Relaxed structures: R-3m Ba2NF(01-12) on Fd-3m Si(111)

1 cell of Ba2NF(01-12) on 2 of Si(111), with [2-1-10] along [10-1]; the film is strained by −3.4% and −4.4% in the plane and +3.2% along its normal. The learned potential PET-MAD placed the film on the substrate, for up to three pairs of terminations. DFT then relaxed up to 6 Å on each side of the interface, with the rest of the substrate held and the rest of the film rigid, and the same atoms of each slab alone.

The interface (14 Ba, 7 F, 2 H, 7 N and 32 Si atoms), relaxed in r2SCAN+rVV10:
62
Lattice="3.8403 0 0 0 6.6516 0 0 0 64" pbc="T T F"
H 0.012 0.006 6.996
H 1.932 3.332 6.996
Si 0.009 0.004 8.49
Si 1.929 3.33 8.49
Si 1.928 1.111 9.246
Si 0.008 4.437 9.246
Si 1.929 1.112 11.595
Si 0.009 4.438 11.595
Si 0.01 2.22 12.375
Si 1.93 5.546 12.375
Si 0 2.217 14.722
Si 1.92 5.543 14.722
Si 0 0 15.505
Si 1.92 3.326 15.505
Si 0 0 17.857
Si 1.92 3.326 17.857
Si 1.92 1.109 18.641
Si 0 4.434 18.641
Si 1.92 1.109 20.993
Si 0 4.434 20.993
Si 0 2.217 21.777
Si 1.92 5.543 21.777
Si 0 2.217 24.128
Si 1.92 5.543 24.128
Si 0 0 24.912
Si 1.92 3.326 24.912
Si 1.918 3.312 27.275
Si 3.837 6.643 27.277
Si 3.838 4.424 28.047
Si 1.916 1.098 28.051
Si 1.912 1.147 30.413
Si 3.832 4.36 30.44
Si 1.912 5.549 30.96
Si 3.831 2.171 31.285
Ba 1.906 3.437 33.913
N 3.825 4.321 35.527
F 1.903 1.409 35.646
Ba 1.902 5.653 36.749
Ba 3.823 2.398 37.224
F 3.824 0.047 38.77
N 1.903 3.419 38.911
Ba 3.823 4.429 40.401
Ba 1.9 1.377 40.501
N 3.823 2.359 42.13
F 1.903 5.685 42.128
Ba 1.903 3.343 43.756
Ba 3.821 0.291 43.856
N 1.903 1.273 45.484
F 3.823 4.599 45.482
Ba 3.823 2.257 47.11
Ba 1.9 5.857 47.21
N 3.823 0.187 48.838
F 1.903 3.513 48.837
Ba 1.903 1.171 50.464
Ba 3.821 4.771 50.564
N 1.914 5.798 52.134
F 3.826 2.571 52.285
Ba 3.829 0.229 53.674
Ba 1.901 3.696 54.176
F 1.913 1.325 55.398
N 3.817 5.038 55.599
Ba 1.908 5.933 56.962

The strained slab of R-3m Ba2NF(01-12) alone (14 Ba, 7 F and 7 N atoms), relaxed in r2SCAN+rVV10:
28
Lattice="3.8403 0 0 0 6.6516 0 0 0 36" pbc="T T F"
Ba 1.901 3.298 6.534
N 3.826 4.154 7.915
F 1.902 1.271 8.095
Ba 1.9 5.527 9.367
Ba 3.822 2.3 9.781
F 3.822 6.616 11.193
N 1.901 3.44 11.325
Ba 3.821 4.432 12.92
Ba 1.898 1.38 13.02
N 3.821 2.362 14.649
F 1.901 5.688 14.647
Ba 1.901 3.346 16.274
Ba 3.818 0.294 16.374
N 1.9 1.276 18.003
F 3.821 4.602 18.001
Ba 3.821 2.26 19.628
Ba 1.898 5.86 19.729
N 3.821 0.19 21.357
F 1.901 3.516 21.355
Ba 1.901 1.174 22.983
Ba 3.818 4.774 23.083
N 1.911 5.801 24.653
F 3.823 2.574 24.804
Ba 3.826 0.232 26.192
Ba 1.899 3.699 26.695
F 1.911 1.328 27.917
N 3.815 5.041 28.117
Ba 1.906 5.936 29.48
